Relaxed structures: amorphous B64P14Mg13Si9 oxide

A learned potential made each cell by melting and quenching, and DFT then relaxed it at 0 K.

A cell of the glass, with its volume free (B25Mg5O63P5Si4), relaxed in r2SCAN+rVV10:
102
Lattice="10.8807 0 0 0 10.8807 0 0 0 10.8807" pbc="T T T"
B 9.936 2.471 0.016
Mg 5.492 10.697 0.019
O 2.794 5.979 0.051
P 4.554 2.74 0.517
O 10.433 1.322 0.576
O 10.071 3.685 0.596
B 5.774 4.982 0.608
B 3.824 6.628 0.648
O 5.105 6.151 0.747
B 9.114 7.892 0.696
O 5.457 1.602 0.835
O 8.47 6.709 0.778
O 1.903 1.283 0.996
B 0.644 0.877 1.245
O 6.927 4.733 1.265
O 3.579 7.835 1.257
O 5.639 9.297 1.335
O 3.903 3.412 1.785
B 10.331 4.255 1.803
O 9.205 8.727 1.774
Si 8.023 5.699 1.972
P 4.509 8.748 2.146
O 0.441 10.783 2.196
O 0.711 4.281 2.341
O 3.512 9.934 2.444
O 9.322 4.879 2.47
B 9.933 8.657 2.913
B 3.535 3.098 3.083
B 10.42 0.001 3.22
O 10.725 7.566 3.177
O 7.422 6.434 3.26
O 4.827 8.074 3.439
B 2.495 9.908 3.401
B 1.182 7.615 3.508
O 1.88 6.437 3.55
O 10.095 1.252 3.657
O 4.005 1.974 3.662
Si 1.45 4.879 3.652
O 1.793 8.81 3.69
O 2.82 4.008 3.797
O 9.896 9.75 3.751
O 2.44 0.199 4.12
B 3.694 0.778 4.193
B 7.437 6.386 4.638
B 9.395 1.655 4.742
O 8.86 2.886 4.715
O 4.665 0.086 4.9
O 0.597 4.685 5.003
O 7.793 5.203 5.275
Mg 5.219 8.044 5.312
O 7.084 7.46 5.354
O 9.222 0.815 5.856
Si 8.49 3.927 5.919
B 4.437 10.756 6.24
B 0.222 4.705 6.314
O 4.495 6.555 6.407
O 1.281 7.881 6.409
O 5.33 2.796 6.506
O 0.651 1.071 6.707
O 9.852 4.34 6.698
O 4.715 9.504 6.733
O 10.421 9.696 6.674
B 4.085 2.276 6.771
P 10.265 0.322 6.894
B 6.525 2.244 6.897
O 3.032 3.081 6.921
Mg 3.159 5.045 6.918
O 3.875 0.902 6.973
O 7.611 3.067 6.967
O 9.789 7.318 7.136
O 6.593 0.919 7.2
Mg 7.876 7.538 7.172
P 0.092 8.237 7.187
O 1.157 4.998 7.288
O 7.656 9.371 7.551
P 5.051 6.507 7.895
Mg 1.716 2.03 7.98
O 6.546 6.358 7.971
B 4.48 9.236 8.226
Si 6.891 10.543 8.208
O 9.658 0.566 8.289
O 4.222 5.408 8.516
O 3.139 9.65 8.521
O 4.673 7.866 8.571
B 0.931 4.613 8.701
O 0.421 8.581 8.694
O 0.83 3.359 9.018
O 5.49 10.103 8.96
B 8.787 1.114 9.243
O 1.925 0.71 9.435
B 2.863 10.542 9.446
O 7.629 0.431 9.502
O 0.907 5.719 9.51
O 9.083 2.283 9.846
B 0.041 8.147 9.943
O 3.434 2.354 10.42
B 1.605 6.437 10.419
O 9.646 8.295 10.37
O 3.518 10.796 10.645
B 2.635 1.152 10.699
O 5.251 3.934 10.731
O 1.019 7.633 10.786

A cell of the glass, with its volume free (B24Mg5O62P6Si3), relaxed in r2SCAN+rVV10:
100
Lattice="10.8066 0 0 0 10.8066 0 0 0 10.8066" pbc="T T T"
O 6.552 5.658 0.043
O 3.729 0.478 0.073
B 5.172 8.483 0.117
P 4.116 3.722 0.174
B 7.728 6.523 0.396
O 6.846 0.301 0.648
O 7.913 2.54 0.558
O 2.708 3.918 0.792
B 0.931 10.183 0.827
O 8.68 5.571 0.898
O 2.074 9.45 0.895
O 5.243 3.447 1.091
O 0.542 4.807 1.212
O 4.596 9.025 1.236
Si 3.483 10.179 1.247
B 7.773 1.163 1.336
O 9.118 0.654 1.359
O 7.265 7.504 1.395
Mg 7.166 4.133 1.526
B 1.738 4.408 1.689
O 0.454 10.731 1.971
B 10.204 0.788 2.124
Mg 9.892 5.421 2.459
B 7.756 7.591 2.642
O 3.443 0.104 2.663
O 7.245 1.399 2.665
O 8.978 3.752 2.867
O 9.083 7.313 2.896
O 2.024 4.399 3.031
O 10.464 1.757 3.088
O 3.414 2.423 3.097
O 6.715 5.034 3.204
B 3.021 1.17 3.404
B 3.107 3.671 3.701
O 4.309 4.578 3.653
O 6.968 7.981 3.694
B 10.194 7.471 3.774
P 9.69 2.881 3.881
O 0.117 6.372 3.871
Si 7.729 0.877 4.094
O 8.743 10.394 4.054
P 5.635 5.006 4.214
O 10.399 8.699 4.324
B 5.84 7.725 4.371
O 2.281 0.911 4.543
O 8.635 2.089 4.731
O 10.621 3.622 4.753
O 5.474 6.444 4.819
O 5.043 8.747 4.763
B 9.387 9.468 4.813
Mg 1.182 5.086 4.941
O 6.487 0.503 5.082
O 2.668 3.608 5.114
O 6.021 4.07 5.433
O 2.621 6.454 5.458
B 2.905 0.721 5.726
O 9.006 9.25 6.126
O 3.324 10.282 6.068
B 3.281 3.078 6.197
Si 4.541 9.289 6.201
B 3.264 7.126 6.25
B 6.632 0.105 6.387
O 3.242 1.768 6.564
O 10.169 7.257 6.846
O 0.794 5.222 6.879
O 5.818 9.963 6.947
O 4.09 3.922 6.981
P 5.646 3.931 7.021
O 3.988 7.931 6.98
B 9.436 8.372 7.09
O 7.627 0.67 7.155
O 8.356 3.008 7.265
O 6.06 2.475 7.382
O 9.195 5.163 7.566
P 10.566 5.934 7.649
B 7.433 2.023 7.706
O 6.238 4.998 7.82
B 8.777 3.97 8.078
O 10.674 0.628 8.265
O 9.049 8.774 8.342
O 1.786 9.719 8.427
Mg 8.885 0.054 8.609
P 1.04 0.025 9.013
O 0.063 6.194 9.094
O 7.683 1.717 9.155
O 1.997 1.27 9.39
O 8.852 3.763 9.495
B 8.499 8.432 9.586
O 3.839 2.624 9.909
B 8.131 2.656 10.039
O 8.257 7.207 9.995
B 3.183 1.397 10.063
O 4.371 5.003 10.144
O 6.048 9.219 10.185
O 8.295 9.673 10.221
O 0.347 10.487 10.426
Mg 10.131 5.122 10.499
B 5.3 6.007 10.47
O 4.791 7.254 10.483
B 7.024 10.037 10.704

A cell of the glass, with its volume free (B25Mg5O63P5Si4), relaxed in r2SCAN+rVV10:
102
Lattice="10.895 0 0 0 10.895 0 0 0 10.895" pbc="T T T"
O 4.068 9.706 0.05
B 9.709 6.681 0.117
B 4.156 2.981 0.3
O 8.399 6.959 0.287
O 2.521 3.539 0.362
B 1.1 7.09 0.625
O 8.346 3.413 0.775
O 10.666 7.328 0.839
O 4.94 3.999 0.895
O 4.163 1.75 1.026
P 7.958 2.035 1.158
O 2.09 7.743 1.261
O 10.867 0.874 1.449
B 2.266 4.425 1.432
B 5.276 1.177 1.513
O 6.479 1.908 1.492
B 4.576 5.078 1.603
Si 4.464 9.496 1.582
O 5.392 8.187 1.715
O 3.226 5.289 1.84
O 5.329 10.812 2.027
O 5.543 5.864 2.147
O 1.118 4.261 2.158
B 5.989 7.129 2.323
B 9.992 0.773 2.398
O 8.707 1.42 2.351
B 2.157 8.432 2.443
O 3.182 9.333 2.587
O 7.144 7.293 3.058
B 1.195 3.502 3.311
O 1.274 8.156 3.441
O 10.166 0.037 3.576
O 2.36 2.797 3.563
B 7.492 8.439 3.683
O 8.805 8.862 3.748
B 3.62 3.009 3.993
O 0.124 3.394 4.109
O 4.51 1.969 4.16
O 4.065 4.273 4.248
O 6.501 9.196 4.265
P 9.334 10.11 4.596
O 6.373 4.245 4.791
B 6.726 10.446 4.766
O 8.004 0.057 4.86
O 3.157 7.1 4.917
B 4.537 0.906 4.998
B 5.084 4.76 5.006
Si 1.784 7.953 4.967
O 8.748 3.604 5.144
O 5.69 0.26 5.24
O 2.037 9.484 5.5
Si 10.361 3.393 5.595
O 3.399 0.614 5.713
O 10.048 9.758 5.807
P 7.471 3.992 5.874
O 0.722 7.206 5.933
O 4.833 5.685 5.97
B 3.442 6.285 6.075
O 10.673 4.794 6.343
O 2.423 5.24 6.314
O 10.673 2.168 6.516
O 7.034 2.626 6.54
P 2.807 10.313 6.532
Si 0.954 5.802 6.73
O 7.551 5.117 6.84
O 3.988 9.478 7.039
O 3.394 7.11 7.283
B 6.142 2.54 7.581
O 1.934 10.884 7.573
Mg 5.894 5.815 7.849
B 4.039 8.252 7.836
Mg 0.684 1.38 7.974
O 5.51 3.688 7.951
O 5.832 1.344 8.12
O 5.484 7.836 8.062
B 6.557 0.249 8.44
O 0.918 6.048 8.361
O 7.953 0.311 8.504
O 5.942 10.01 8.737
B 6.203 8.678 8.871
O 8.561 2.713 9.001
B 4.619 3.922 9.041
O 4.246 5.197 9.123
Mg 2.803 6.469 9.072
O 3.361 8.374 9.148
O 10.205 0.77 9.341
P 8.797 1.279 9.365
O 7.14 5.825 9.493
O 1.641 1.886 9.732
O 0.75 4.036 9.659
B 0.538 5.443 9.651
O 4.37 2.85 9.819
O 7.095 8.24 9.784
Mg 8.459 4.414 9.96
O 10.039 5.708 10.065
B 7.491 6.959 10.116
B 2.998 9.338 10.123
B 1.605 3.126 10.187
O 1.762 9.735 10.292
O 1.488 6.135 10.596
Mg 0.835 0.398 10.738
O 8.192 1.023 10.835

A cell of the glass, with its volume free (B24Mg5O62P6Si3), relaxed in r2SCAN+rVV10:
100
Lattice="10.693 0 0 0 10.693 0 0 0 10.693" pbc="T T T"
B 2.65 4.702 0.053
O 10.358 6.046 0.344
O 3.953 4.434 0.358
O 3.562 8.945 0.404
B 8.844 8.762 0.471
O 8.44 7.461 0.623
O 9.421 2.315 0.728
B 9.062 6.239 0.696
O 6.106 5.284 0.844
P 7.951 1.894 0.948
O 7.068 3.159 1.014
B 7.221 4.561 1.019
O 5.656 10.122 1.047
O 8.444 5.097 1.152
O 1.171 7.968 1.21
O 9.888 9.296 1.16
O 0.922 1.703 1.28
B 10.471 2.388 1.628
B 0.239 8.745 1.847
B 3.476 8.684 1.77
O 7.82 0.99 2.095
O 3.957 7.453 2.182
O 3.044 9.636 2.609
O 10.43 3.191 2.695
Mg 6.48 10.5 2.873
O 1.661 4.587 3.098
O 0.363 8.923 3.184
B 0.979 3.46 3.261
O 7.333 8.833 3.353
O 4.403 5.377 3.483
P 4.221 6.838 3.614
B 3.432 10.476 3.619
O 4.726 0.097 3.816
O 0.197 0.551 3.812
B 6.852 7.709 3.762
O 7.602 6.489 3.869
O 1.66 2.453 3.964
B 1.412 1.108 4.079
B 0.081 9.893 4.096
Mg 3.388 3.838 4.193
O 5.479 7.56 4.16
Mg 1.353 6.031 4.343
O 10.109 6.239 4.26
O 2.454 0.294 4.434
O 6.638 1.204 4.498
O 3.028 7.254 4.508
O 4.536 2.445 4.57
P 8.73 5.877 4.705
B 5.165 1.3 4.759
O 8.454 4.385 4.843
O 10.414 9.553 5.34
B 7.572 1.256 5.476
O 2.416 4.877 5.622
O 10.297 3.237 5.87
O 8.006 10.642 5.908
B 8.881 3.493 5.993
O 8.112 2.314 6.061
O 5.003 0.688 6.217
O 8.504 6.515 6.156
Mg 3.257 7.438 6.524
B 10.415 8.872 6.487
B 4.381 10.311 6.496
O 3.796 9.233 6.705
B 0.474 2.786 6.788
O 0.705 8.01 6.822
O 0.815 1.446 6.967
Si 2.267 4.765 7.203
O 6.867 8.808 7.222
P 7.966 9.798 7.17
O 8.627 4.286 7.276
O 4.766 6.471 7.361
O 9.347 9.086 7.364
P 8.848 5.772 7.546
O 1.189 3.647 7.612
O 1.969 6.311 7.695
O 10.322 6.038 7.804
B 0.722 7.05 7.939
O 3.64 4.426 8.032
O 2.744 0.699 8.228
B 1.463 1.216 8.158
B 4.546 5.441 8.205
O 7.875 0.157 8.318
Mg 6.263 7.335 8.409
O 7.94 6.333 8.575
O 0.729 7.678 9.232
O 0.812 1.522 9.33
B 3.465 0.615 9.404
O 5.312 5.488 9.372
O 4.564 10.483 9.439
B 7.916 0.052 9.686
O 5.687 8.354 9.912
O 7.563 1.248 10.283
O 8.21 9.581 10.273
O 3.111 1.318 10.519
Si 1.671 2.076 10.595
O 1.764 3.682 10.57
O 2.268 5.998 10.616
Si 0.958 6.935 10.639
P 4.972 9.459 10.59
B 5.086 5.063 10.659

A cell of the glass, with its volume free (B25Mg5O61P5Si3), relaxed in r2SCAN+rVV10:
99
Lattice="10.4975 0 0 0 10.4975 0 0 0 10.4975" pbc="T T T"
O 3.846 10.203 0.25
B 8.2 4.575 0.434
B 6.625 6.6 0.352
B 10.091 3.232 0.48
B 6.357 1.148 0.745
O 5.672 5.627 0.682
O 9.159 8.054 0.684
O 1.893 8.886 0.731
O 8.021 5.95 0.753
O 6.791 10.303 0.825
O 0.165 2.105 1.006
O 6.506 7.837 1.127
B 2.912 9.706 1.094
O 8.963 3.758 1.178
O 10.384 6.15 1.441
O 1.842 5.066 1.544
B 9.108 6.811 1.516
O 4.074 4.286 1.63
O 5.482 1.622 1.657
B 4.969 5.322 1.764
P 6.519 9.157 1.824
B 0.321 1.468 2.182
B 2.863 4.439 2.226
B 0.837 5.712 2.334
O 10.097 0.319 2.449
O 2.961 9.952 2.463
O 5.226 9.332 2.56
O 8.673 7.124 2.809
O 5.098 6.094 2.915
O 7.626 9.26 2.888
B 5.764 1.736 3.006
O 1.252 1.919 3.093
O 7.1 2.069 3.242
B 8.696 8.41 3.211
B 3.999 9.561 3.227
O 2.706 4.174 3.543
O 0.982 5.818 3.672
B 10.288 10.18 3.653
O 9.71 8.971 3.904
O 4.851 1.57 3.964
B 1.491 1.255 4.298
B 2.1 5.233 4.412
B 7.562 2.024 4.509
P 4.796 5.865 4.457
O 3.928 9.326 4.529
O 0.582 0.242 4.614
O 3.239 6.246 4.612
Mg 3.786 3.02 4.73
O 5.101 4.444 4.798
O 8.228 3.158 4.998
O 2.494 1.572 5.127
O 7.373 0.951 5.313
O 5.461 6.925 5.275
Mg 4.084 0.427 5.583
O 1.859 4.601 5.683
Mg 3.887 7.941 5.874
P 8.368 3.462 6.524
B 6.968 1.167 6.66
O 5.516 1.513 6.69
O 7.832 4.798 6.849
O 9.468 9.505 6.846
O 9.876 3.422 6.86
O 1.312 9.756 6.891
O 3.762 3.326 7.016
O 7.512 8 7.049
B 0.123 10.325 7.007
Si 2.31 4.123 7.15
O 3.731 9.685 7.172
O 10.317 1.131 7.307
O 7.695 2.306 7.288
B 0.238 2.416 7.321
O 2.453 7.631 7.252
B 2.388 9.095 7.486
P 8.105 9.274 7.52
O 7.175 10.473 7.482
O 1.449 2.855 7.689
Si 4.734 2.326 7.881
Mg 7.743 6.287 8.007
O 2.314 5.325 8.236
B 2.781 6.762 8.396
O 4.243 6.753 8.623
O 4.107 1.159 8.793
O 5.635 3.308 8.778
O 9.427 6.799 9.001
B 5.242 7.555 9.043
O 2.443 9.367 8.95
O 5.211 8.916 9.129
O 8.419 9.148 9.091
Si 3.984 10.036 9.061
O 6.489 6.927 9.434
O 0.289 8.873 9.481
B 6.67 3.101 9.631
O 1.999 7.139 9.601
P 9.486 8.142 9.688
O 7.498 4.186 9.819
O 0.033 3.878 9.911
B 1.673 8.521 9.89
Mg 1.045 5.46 10.014
O 6.878 1.886 10.237

A cell of the glass, with its volume free (B25Mg5O63P5Si4), relaxed in r2SCAN+rVV10:
102
Lattice="10.5103 0 0 0 10.5103 0 0 0 10.5103" pbc="T T T"
O 2.052 6.856 0.093
O 3.663 0.749 0.273
O 2.924 2.958 0.479
P 9.78 7.803 0.501
O 8.165 10.409 0.533
O 10.25 9.313 0.578
Mg 6.605 8.38 0.683
B 3.633 9.885 0.705
B 9.485 10.419 0.877
O 8.813 3.648 1.04
O 8.378 7.658 1
B 3.426 1.834 1.075
B 7.043 0.401 1.212
B 1.51 6.615 1.338
O 6.962 1.759 1.429
O 5.57 6.946 1.408
O 10.086 0.949 1.516
O 0.241 7.127 1.55
O 6.139 10.029 1.64
O 3.356 9.538 1.921
O 2.105 5.92 2.319
O 3.714 1.859 2.432
B 8.639 3.906 2.388
B 0.586 0.878 2.47
O 1.379 1.933 2.607
B 6.943 2.146 2.738
B 2.98 4.997 2.801
O 4.345 5.237 2.821
P 5.298 6.5 2.799
Mg 4.687 0.07 2.955
O 9.498 4.769 2.964
O 7.66 3.264 3.095
O 0.636 10.227 3.225
B 2.599 2.378 3.265
O 6.663 5.886 3.342
O 2.496 3.859 3.385
O 6.286 1.352 3.655
O 4.796 7.557 3.728
B 9.462 5.157 4.269
O 8.472 1.013 4.523
B 0.493 9.908 4.511
O 2.688 1.991 4.693
B 6.997 5.599 4.659
B 6.965 0.833 4.839
O 3.866 10.377 4.752
O 10.328 2.748 4.921
O 0.145 5.353 4.931
O 8.32 5.382 4.975
O 0.626 8.649 5.007
O 6.689 9.902 4.98
B 3.173 0.861 5.339
Mg 1.581 3.748 5.318
Mg 4.407 8.57 5.291
P 9.622 1.536 5.393
O 0.126 0.355 5.481
O 6.06 5.612 5.615
O 8.685 8.258 5.72
O 6.596 1.551 6.011
Si 7.265 8.904 6.121
O 2.765 5.142 6.16
B 0.1 5.498 6.328
Si 10.204 8.266 6.292
O 3.084 7.653 6.371
O 6.04 7.864 6.377
O 2.795 0.791 6.672
O 9.069 1.69 6.838
B 6.013 6.412 6.802
O 0.012 6.785 6.857
P 3.266 6.288 6.967
O 0.319 4.525 7.186
Si 7.486 1.984 7.256
O 7.382 3.547 7.499
O 4.714 6.12 7.486
O 7.619 9.7 7.483
O 10.419 9.217 7.561
B 3.052 10.419 7.672
O 7.047 6.161 7.788
O 4.363 10.074 7.977
B 0.685 10.069 8.259
O 2.459 6.318 8.401
O 2.035 9.883 8.387
Si 7.169 4.749 8.53
B 6.976 10.308 8.493
O 7.057 1.153 8.609
Mg 0.429 5.938 8.696
O 0.064 0.605 8.891
O 3.693 3.603 8.877
O 1.628 2.417 9.042
B 0.39 1.885 9.179
B 4.799 9.546 9.162
B 4.567 4.528 9.441
O 8.552 4.795 9.426
O 6.185 9.523 9.355
O 5.913 4.365 9.468
O 9.768 2.611 9.572
B 2.722 2.986 9.621
O 10.007 7.331 9.619
B 2.925 6.29 9.749
O 4.019 5.606 10.095
O 4.062 9.026 10.168
P 9.566 3.979 10.265
O 0.331 4.735 10.331
